Relaxed surfaces of Li17Zn15N16 (Cmm2)

Miller indices refer to the conventional cell with roughly a = 6.9 Å, b = 13.7 Å, c = 9.7 Å. A slab's termination, or an adsorbate's site, needn't be the most stable one. Unless it was free, the lattice is the bulk crystal's, which may come from another functional.

A (021) slab (34 Li, 32 N and 30 Zn atoms), relaxed in r2SCAN with the first 48 atoms held:
96
Lattice="6.8645 0 0 3.4323 11.8932 0 0 0 23.9313" pbc="T T F"
Li 0 0 9.905
Li 1.794 3.01 9.934
Li 5.07 3.01 9.934
Li 3.432 5.878 9.934
Li 6.865 5.962 9.874
Li 5.149 8.921 9.886
Li 8.58 8.921 9.886
Li 6.865 11.874 9.878
N 3.432 1.935 10.565
N 6.865 1.986 10.606
N 1.693 4.98 10.568
N 5.171 4.98 10.568
N 3.432 7.928 10.585
N 6.865 7.945 10.581
N 5.148 10.888 10.596
N 8.581 10.888 10.596
Zn 1.737 0.996 11.276
Zn 5.128 0.996 11.276
Li 3.432 3.968 11.284
Zn 6.865 4 11.262
Zn 5.156 6.92 11.279
Zn 8.573 6.92 11.279
Zn 3.432 9.902 11.289
Zn 6.865 9.906 11.295
Li 3.432 2.056 12.636
Li 1.794 4.921 12.637
Li 5.07 4.921 12.637
Li 6.865 2.004 12.673
Li 3.432 7.91 12.688
Li 6.865 7.923 12.706
Li 5.148 10.902 12.688
Li 8.581 10.902 12.688
N 1.718 0.991 13.389
N 5.146 0.991 13.389
N 6.865 3.947 13.379
N 3.432 3.968 13.441
N 5.148 6.94 13.388
N 8.581 6.94 13.388
N 3.432 9.921 13.376
N 6.865 9.912 13.39
Zn 3.432 -0.001 14.091
Zn 6.865 0.014 14.08
Zn 1.737 2.985 14.089
Zn 5.128 2.985 14.089
Zn 3.432 5.947 14.132
Zn 6.865 5.907 14.075
Zn 5.14 8.921 14.109
Zn 8.589 8.921 14.109
Li 1.695 1.01 6.983
Li 5.169 1.01 6.983
Li 3.432 3.963 6.995
Li 6.865 3.966 6.971
Li 5.144 6.924 6.958
Li 8.585 6.924 6.958
Li 3.432 9.884 6.974
Li 6.865 9.919 6.958
N 6.865 0.009 7.819
N 1.716 2.975 7.815
N 5.149 2.975 7.815
N 3.432 5.941 7.801
N 6.865 5.956 7.775
N 5.143 8.917 7.799
N 8.586 8.917 7.799
N 6.865 11.879 7.791
Zn 3.432 7.9 8.449
Zn 6.865 7.932 8.416
Zn 5.143 10.902 8.426
Zn 8.586 10.902 8.426
Zn 3.432 1.965 8.454
Zn 6.865 2.012 8.489
Zn 1.708 4.96 8.461
Zn 5.157 4.96 8.461
Li 1.715 0.998 15.48
Li 5.15 0.998 15.48
Li 3.432 3.964 15.515
Li 6.865 3.953 15.473
Li 6.865 9.734 15.548
Li 3.432 9.917 15.455
Li 5.322 7.023 15.557
Li 8.407 7.023 15.557
N 5.123 8.942 16.246
N 8.606 8.942 16.246
N 3.432 0.008 16.296
N 6.865 0.023 16.28
N 1.72 2.959 16.317
N 5.144 2.959 16.317
N 3.432 5.934 16.319
N 6.865 5.891 16.259
Zn 3.432 7.939 16.718
Zn 3.432 1.972 16.815
Zn 6.865 1.986 16.809
Zn 1.697 4.974 16.779
Zn 5.167 4.974 16.779
Zn 5.149 10.875 16.751
Zn 8.58 10.875 16.751
Li 6.865 7.946 17.081

A (101) slab (68 Li, 64 N and 60 Zn atoms), relaxed in r2SCAN with the first 96 atoms held:
192
Lattice="11.892 0 0 0 13.7329 0 0 0 23.957" pbc="T T F"
Zn 5.913 0 9.833
Zn 8.925 1.722 9.835
Zn 11.88 6.866 9.848
Zn 8.925 12.01 9.835
Zn 0.003 0 9.858
Zn 2.988 1.701 9.857
Zn 0.01 3.43 9.863
Zn 5.968 3.398 9.871
Zn 8.902 5.144 9.869
Zn 2.979 5.166 9.87
Li 5.945 6.866 9.855
Zn 2.979 8.567 9.87
Zn 8.902 8.589 9.869
Zn 0.01 10.303 9.863
Zn 5.968 10.335 9.871
Zn 2.988 12.032 9.857
N 3.955 0 10.522
N 0.98 5.145 10.549
N 0.98 8.588 10.549
N 9.914 0 10.557
N 0.993 1.716 10.558
N 6.947 1.698 10.563
N 3.965 3.433 10.557
N 9.927 3.433 10.568
N 6.961 5.106 10.574
N 3.929 6.866 10.559
N 9.912 6.866 10.56
N 6.961 8.627 10.574
N 3.965 10.3 10.557
N 9.927 10.3 10.568
N 0.993 12.017 10.558
N 6.947 12.035 10.563
Li 7.909 0 11.243
Li 5.001 5.211 11.194
Li 1.969 6.866 11.248
Li 7.857 6.866 11.207
Li 5.001 8.522 11.194
Li 2.053 0 11.307
Li 4.911 1.655 11.322
Li 10.903 1.717 11.259
Li 1.997 3.423 11.268
Li 7.94 3.417 11.266
Li 10.904 5.149 11.258
Li 10.904 8.584 11.258
Li 1.997 10.31 11.268
Li 7.94 10.316 11.266
Li 10.903 12.015 11.259
Li 4.911 12.078 11.322
Zn 6.944 5.144 12.638
Zn 3.932 6.866 12.635
Zn 6.944 8.589 12.638
Li 3.964 0 12.658
Zn 9.899 0 12.65
Zn 0.998 1.701 12.672
Zn 6.92 1.722 12.671
Zn 9.92 3.437 12.665
Zn 3.987 3.468 12.674
Zn 1.007 5.166 12.659
Zn 9.914 6.866 12.661
Zn 1.007 8.567 12.659
Zn 3.987 10.265 12.674
Zn 9.92 10.296 12.665
Zn 0.998 12.032 12.672
Zn 6.92 12.01 12.671
N 1.974 6.866 13.325
N 1.947 0 13.362
N 7.93 0 13.363
N 10.891 1.722 13.352
N 4.98 1.761 13.376
N 1.983 3.433 13.36
N 7.946 3.433 13.371
N 4.965 5.168 13.366
N 10.904 5.151 13.361
N 7.933 6.866 13.359
N 4.965 8.565 13.366
N 10.904 8.582 13.361
N 1.983 10.3 13.36
N 7.946 10.3 13.371
N 4.98 11.972 13.376
N 10.891 12.011 13.352
Li 5.876 0 14.01
Li 3.02 1.655 13.997
Li 5.927 6.866 14.046
Li 3.02 12.078 13.997
Li 11.88 0 14.05
Li 8.923 1.717 14.061
Li 0.016 3.444 14.07
Li 5.959 3.45 14.068
Li 8.922 5.149 14.062
Li 2.93 5.211 14.124
Li 0.072 6.866 14.11
Li 2.93 8.522 14.124
Li 8.922 8.584 14.062
Li 0.016 10.289 14.07
Li 5.959 10.283 14.068
Li 8.923 12.015 14.061
Li 7.928 0 6.842
Zn 1.981 0 7.119
Zn 1.992 3.433 7.13
Zn 4.97 5.162 7.102
Zn 10.901 5.156 7.147
Zn 7.903 6.866 7.13
Zn 4.97 8.571 7.102
Zn 10.901 8.577 7.147
Zn 1.992 10.3 7.13
Zn 4.973 1.706 7.163
Zn 10.878 1.719 7.178
Zn 7.92 3.441 7.206
Zn 2.023 6.866 7.154
Zn 7.92 10.292 7.206
Zn 4.973 12.027 7.163
Zn 10.878 12.014 7.178
N 0.008 0 7.636
N 2.962 1.723 7.622
N 0.015 3.446 7.643
N 5.933 3.445 7.633
N 2.981 5.147 7.624
N 8.926 5.171 7.65
N 0.016 6.866 7.64
N 5.942 6.866 7.574
N 2.981 8.586 7.624
N 8.926 8.561 7.65
N 0.015 10.287 7.643
N 5.933 10.288 7.633
N 2.962 12.01 7.622
N 5.903 0 7.655
N 8.943 1.767 7.685
N 8.943 11.966 7.685
Li 3.957 0 8.446
Li 9.733 0 8.384
Li 7.031 1.547 8.379
Li 7.031 12.186 8.379
Li 1.002 1.716 8.463
Li 9.916 3.445 8.482
Li 3.983 3.453 8.471
Li 1.001 5.146 8.464
Li 6.881 5.205 8.538
Li 4.053 6.866 8.519
Li 9.877 6.866 8.475
Li 6.881 8.528 8.538
Li 1.001 8.587 8.464
Li 3.983 10.28 8.471
Li 9.916 10.288 8.482
Li 1.002 12.017 8.463
Zn 1.976 0 15.475
Zn 7.905 0 15.5
Zn 4.962 1.73 15.485
Zn 10.903 1.717 15.521
Zn 2.015 3.423 15.523
Zn 7.935 3.431 15.53
Zn 4.94 5.151 15.545
Zn 10.914 5.169 15.546
Li 1.976 6.866 15.456
Zn 7.928 6.866 15.516
Zn 4.94 8.582 15.545
Zn 10.914 8.564 15.546
Zn 2.015 10.31 15.523
Zn 7.935 10.302 15.53
Zn 4.962 12.003 15.485
Zn 10.903 12.016 15.521
N 5.944 0 16.139
N 11.885 0 16.144
N 2.981 1.698 16.134
N 8.92 1.712 16.146
N 0.005 3.426 16.134
N 8.914 5.148 16.15
N 5.953 6.866 16.143
N 8.914 8.585 16.15
N 0.005 10.307 16.134
N 2.981 12.035 16.134
N 8.92 12.021 16.146
N 5.964 3.435 16.162
N 3 5.101 16.17
N 11.848 6.866 16.172
N 3 8.632 16.17
N 5.964 10.298 16.162
Li 3.969 0 16.95
Li 1.067 5.241 16.924
Li 3.827 6.866 16.936
Li 1.067 8.492 16.924
Li 9.891 0 16.972
Li 1.002 1.71 16.975
Li 6.929 1.711 16.985
Li 3.979 3.419 17.005
Li 9.924 3.436 16.986
Li 6.93 5.155 16.991
Li 9.901 6.866 17.006
Li 6.93 8.578 16.991
Li 3.979 10.314 17.005
Li 9.924 10.297 16.986
Li 1.002 12.023 16.975
Li 6.929 12.022 16.985

A (201) slab (68 Li, 64 N and 60 Zn atoms), relaxed in r2SCAN with the first 64 atoms held:
192
Lattice="12.3785 0 0 -4.7608 11.4264 0 0 0 27.0124" pbc="T T F"
N 2.849 0.17 11.478
N 4.763 3.015 11.484
N 6.667 5.87 11.484
N 8.556 8.731 11.478
Li 4.78 0.952 11.893
Zn -0.484 2.393 11.904
Li 6.733 3.764 11.916
Zn 1.425 5.232 11.866
Li 8.578 6.648 11.893
Zn 3.336 8.099 11.866
Li -1.918 9.531 11.882
Zn 5.222 10.953 11.904
N 11.904 0.316 12.295
N 1.444 3.164 12.299
N 3.336 6.029 12.291
N 5.253 8.877 12.299
Li 1.431 1.11 12.697
Li 8.569 2.54 12.696
Li 3.334 3.966 12.698
Zn -1.864 5.411 12.705
Li 5.239 6.824 12.698
Zn -0.032 8.274 12.683
Li 7.143 9.679 12.697
Zn 1.906 11.066 12.705
N 8.568 0.424 13.111
N 10.522 3.354 13.111
N 0.019 6.199 13.105
N 1.903 9.025 13.105
Li 10.406 1.315 13.476
Zn 5.254 2.706 13.517
Li 0.021 4.132 13.51
Zn 7.14 5.536 13.517
Li 1.885 6.996 13.497
Zn -3.312 8.416 13.502
Li 3.811 9.818 13.51
Zn -1.425 11.246 13.502
N 5.237 0.635 13.91
N 7.114 3.51 13.922
N 9.046 6.348 13.91
N -1.443 9.215 13.879
Li 7.198 1.464 14.241
Li 9.034 4.219 14.241
Zn 1.912 2.848 14.318
Zn 3.798 5.721 14.31
Zn 5.724 8.567 14.318
Zn -4.758 11.424 14.316
Li -1.415 7.206 14.388
Li 0.421 9.961 14.388
N 1.906 0.791 14.72
N 3.796 3.653 14.715
N 5.706 6.518 14.715
N 7.62 9.363 14.72
Zn 9.043 0.154 15.102
Li 3.817 1.569 15.129
Zn 10.954 3.02 15.102
Li 5.7 4.452 15.118
Zn 0.462 5.874 15.14
Li 7.638 7.3 15.129
Zn 2.373 8.741 15.14
Li -2.788 10.111 15.152
N 10.954 0.95 15.527
N 0.492 3.798 15.535
N 2.383 6.664 15.531
N 4.301 9.511 15.535
Zn -1.424 7.171 7.149
Zn 0.45 9.983 7.149
Zn 7.093 1.448 7.186
Zn 9.009 4.322 7.186
Li 8.984 0.187 7.354
N 8.909 2.313 7.381
Li 10.9 3.061 7.354
N -1.564 5.162 7.423
N 0.339 8.027 7.391
N 2.251 10.885 7.423
Li 0.476 5.975 7.545
Li 2.285 8.689 7.545
Zn 5.713 4.444 7.95
Zn 3.829 1.57 7.958
Zn 7.641 7.288 7.958
Zn -2.791 10.113 7.979
N 5.626 2.442 8.187
N 7.528 5.294 8.187
N -2.928 8.13 8.207
N -1.013 11.003 8.207
Li 5.678 0.296 8.697
Li 7.579 3.2 8.67
Li 9.529 6.071 8.697
Li -0.893 8.848 8.729
Zn 0.566 1.672 8.846
Zn 6.292 10.261 8.846
Zn 2.466 4.533 8.873
Zn 4.382 7.407 8.873
N 2.388 2.52 9.027
N 4.289 5.393 9.029
N 6.21 8.253 9.027
N -4.264 11.095 9.021
Zn 9.508 1.914 9.287
Zn -0.946 4.726 9.312
Li 0.953 7.617 9.297
Zn 2.891 10.482 9.312
Li 2.445 0.439 9.514
Li 4.348 3.291 9.518
Li 6.252 6.147 9.518
Li 8.153 9.001 9.514
N -0.928 2.66 9.76
N 0.97 5.49 9.767
N 2.923 8.42 9.767
N 4.805 11.26 9.76
Li 2.702 6.451 10.238
Li 11.338 0.694 10.302
Zn 6.241 2.043 10.321
Li 0.883 3.514 10.293
Zn 8.133 4.88 10.321
Zn -2.339 7.762 10.345
Li 4.713 9.26 10.293
Zn -0.447 10.6 10.345
N 8.089 2.86 10.607
N 6.187 0.001 10.66
N -2.382 5.715 10.66
N -0.504 8.589 10.674
Li -0.389 6.525 10.954
Li 1.445 9.276 10.954
Li 8.141 0.837 11.103
Zn 2.859 2.222 11.128
Li 9.976 3.589 11.103
Zn 4.756 5.082 11.125
Zn 6.666 7.933 11.128
Zn -3.824 10.802 11.117
Zn 5.782 0.332 15.932
Zn 7.599 3.187 15.898
Li 2.38 4.599 15.948
Zn 9.535 5.962 15.932
Li 4.288 7.461 15.948
Li -0.923 8.868 15.906
Li 0.474 1.749 15.951
Li 6.185 10.316 15.951
N 7.64 1.126 16.298
N 9.517 3.941 16.298
N -0.954 6.77 16.308
N 1.002 9.704 16.308
Li 9.512 1.911 16.735
Li -0.932 4.725 16.743
Li 0.89 7.659 16.712
Li 2.897 10.47 16.743
Zn 2.347 0.481 16.848
Zn 4.284 3.349 16.814
Zn 6.174 6.184 16.814
Zn 8.076 9.075 16.848
N 4.28 1.271 17.22
N 6.158 4.147 17.176
N 8.091 6.986 17.22
N -2.435 9.876 17.275
Li -2.311 7.791 17.414
Li -0.463 10.563 17.414
Zn 11.418 0.641 17.568
Li 6.274 2.169 17.607
Zn 0.966 3.484 17.583
Li 8.028 4.801 17.607
Zn 2.833 6.363 17.559
Zn 4.773 9.194 17.583
N 2.848 4.296 17.945
N 4.747 7.146 17.945
N 0.931 1.445 17.957
N 6.642 10.011 17.957
Zn -0.414 6.451 18.336
Zn 1.504 9.327 18.336
Zn 8.153 0.748 18.389
Zn 10.063 3.612 18.389
Li 2.807 2.273 18.528
Li 4.676 5.135 18.463
Li 6.599 7.961 18.528
Li -3.9 10.852 18.544
N 10.029 1.567 18.734
N -0.421 4.41 18.749
N 1.459 7.28 18.735
N 3.385 10.119 18.749
Zn 5.131 0.696 19.052
Zn 8.948 6.422 19.052
Zn -1.606 9.323 19.061
Li -0.411 2.332 19.281
Li 6.874 3.67 19.31
Li 1.507 5.196 19.275
Li 3.401 8.037 19.275
Li 5.308 10.909 19.281
N 6.773 1.63 19.509
N 8.718 4.547 19.509
N -1.785 7.409 19.467
N 0.092 10.225 19.467
Li 8.644 2.489 20.083
Li 0.174 8.137 20.114
Li -1.696 5.253 20.169
Li 2.116 10.971 20.169

A (041) slab (68 Li, 64 N and 60 Zn atoms), relaxed in r2SCAN with the first 76 atoms held:
192
Lattice="6.8645 0 0 3.4323 20.5997 0 0 0 27.7616" pbc="T T F"
N 1.716 6.869 11.422
N 5.148 6.869 11.422
N 5.171 17.195 11.413
N 8.558 17.195 11.413
Li 1.717 0.573 11.829
Li 5.148 0.573 11.829
Zn 3.432 5.688 11.803
Li 5.149 10.872 11.827
Li 8.58 10.872 11.827
Li 3.432 16.026 11.827
Zn 6.865 16.062 11.814
Zn 6.865 5.711 11.869
N 3.432 9.728 12.233
N 6.865 9.741 12.222
N 3.432 20.027 12.232
N 6.865 20.044 12.232
Li 3.432 3.417 12.625
Li 3.432 13.818 12.607
Li 6.865 13.759 12.628
Zn 5.156 18.868 12.625
Zn 8.573 18.868 12.625
Li 6.865 3.428 12.657
Zn 1.708 8.579 12.655
Zn 5.156 8.579 12.655
N 1.716 2.272 13.048
N 5.148 2.272 13.048
N 5.146 12.588 13.042
N 8.583 12.588 13.042
Zn 6.865 1.135 13.446
Zn 3.432 11.443 13.447
Zn 6.865 11.46 13.441
Li 5.07 16.575 13.388
Li 8.659 16.575 13.388
Zn 3.432 1.137 13.453
Li 1.794 6.316 13.504
Li 5.07 6.316 13.504
N 3.432 5.11 13.818
N 6.865 15.435 13.837
N 6.865 5.148 13.871
N 3.432 15.439 13.901
Zn 1.737 4.013 14.247
Zn 5.128 4.013 14.247
Li 6.865 9.174 14.249
Li 3.432 9.076 14.284
Zn 5.128 14.316 14.258
Zn 8.601 14.316 14.258
Li 3.432 19.437 14.251
Li 6.865 19.444 14.27
N 1.693 8.039 14.65
N 5.171 8.039 14.65
N 5.148 18.313 14.659
N 8.581 18.313 14.659
Zn 6.865 17.132 15.04
Li 1.715 1.717 15.064
Li 5.149 1.717 15.064
Li 3.432 6.87 15.063
Zn 6.865 6.907 15.05
Li 5.149 12.017 15.065
Li 8.58 12.017 15.065
Zn 3.432 17.156 15.106
N 3.432 0.573 15.47
N 6.865 0.586 15.459
N 3.432 10.872 15.469
N 6.865 10.889 15.469
Li 3.432 4.662 15.844
Li 6.865 4.603 15.865
Zn 1.708 9.713 15.862
Zn 5.156 9.713 15.862
Li 3.432 14.872 15.893
Li 6.865 14.861 15.862
Zn 5.14 20.023 15.892
Zn 8.589 20.023 15.892
N 1.718 3.433 16.279
N 5.146 3.433 16.279
N 5.148 13.717 16.284
N 8.581 13.717 16.284
Li 1.572 4.329 6.856
Li 5.293 4.329 6.856
N 3.432 2.984 7.488
N 6.865 3.002 7.459
Li 3.432 7 7.632
Li 3.432 17.356 7.62
Li 6.865 17.361 7.596
Li 6.865 6.855 7.71
Zn 1.697 2.159 7.822
Zn 5.168 2.159 7.822
N 1.748 5.824 8.193
N 5.116 5.824 8.193
N 5.147 16.102 8.268
N 8.582 16.102 8.268
Li 5.14 19.982 8.416
Li 8.589 19.982 8.416
Zn 3.432 4.713 8.534
Li 1.709 9.775 8.471
Li 5.155 9.775 8.471
Li 6.865 4.623 8.651
Zn 3.432 15.213 8.655
Zn 6.865 15.256 8.71
N 3.432 8.607 9.015
N 6.865 8.583 9.016
N 3.432 18.898 8.996
N 6.865 18.917 8.975
Li 3.432 12.46 9.209
Li 6.865 12.456 9.217
Zn 1.728 7.475 9.339
Zn 5.137 7.475 9.339
Li 3.432 2.34 9.443
Li 6.865 2.359 9.443
Zn 5.154 17.78 9.411
Zn 8.575 17.78 9.411
N 1.713 1.162 9.733
N 5.152 1.162 9.733
N 5.154 11.387 9.802
N 8.575 11.387 9.802
Zn 3.432 0.004 10.111
Zn 3.432 20.577 10.134
Li 1.657 5.181 10.154
Li 5.208 5.181 10.154
Zn 3.432 10.275 10.189
Zn 6.865 10.264 10.189
Li 5.083 15.471 10.313
Li 8.646 15.471 10.313
N 3.432 14.219 10.474
N 6.865 14.271 10.543
N 3.432 4.003 10.634
N 6.865 4.005 10.7
Zn 5.135 13.113 10.905
Zn 8.594 13.113 10.905
Zn 1.702 2.902 11.03
Zn 5.163 2.902 11.03
Li 3.432 7.992 11.018
Li 6.865 7.978 10.997
Li 3.432 18.245 11.035
Li 6.865 18.347 11.002
Zn 3.432 2.287 16.634
Zn 6.865 2.3 16.63
Li 1.782 7.33 16.577
Li 5.083 7.33 16.577
Zn 3.432 12.606 16.619
Zn 6.865 12.612 16.626
Li 5.223 17.79 16.807
Li 8.506 17.79 16.807
N 6.865 16.534 17.063
N 3.432 16.571 17.117
N 6.865 6.338 17.182
N 3.432 6.335 17.279
Li 3.432 10.365 17.449
Zn 5.158 15.483 17.438
Zn 8.571 15.483 17.438
Li 6.865 10.378 17.457
Li 6.865 20.417 17.509
Li 3.432 20.533 17.467
Zn 1.718 5.186 17.648
Zn 5.147 5.186 17.648
N 1.714 9.199 17.955
N 5.15 9.199 17.955
N 5.125 19.486 17.979
N 8.604 19.486 17.979
Zn 3.432 8.121 18.124
Zn 6.865 8.115 18.06
Li 1.719 2.89 18.231
Li 5.145 2.89 18.231
Li 5.148 13.186 18.259
Li 8.581 13.186 18.259
Li 6.865 18.325 18.48
Zn 3.432 18.353 18.47
N 3.432 1.687 18.713
N 6.865 1.693 18.7
N 3.432 11.977 18.763
N 6.865 11.99 18.764
Zn 1.716 0.655 18.888
Zn 5.148 0.655 18.888
Zn 5.151 10.933 18.997
Zn 8.578 10.933 18.997
Li 6.865 16.084 19.027
Li 3.432 16.006 19.069
N 1.71 4.453 19.547
N 5.154 4.453 19.547
Li 3.432 5.701 19.492
N 5.14 14.764 19.546
N 8.589 14.764 19.546
Li 6.865 5.685 19.583
Zn 3.432 3.43 19.765
Zn 6.865 3.415 19.756
Zn 3.432 13.749 19.798
Zn 6.865 13.789 19.787
N 3.432 17.552 20.337
Li 5.23 18.804 20.275
Li 8.499 18.804 20.275
N 6.865 17.542 20.377
Zn 5.167 16.555 20.605
Zn 8.562 16.555 20.605
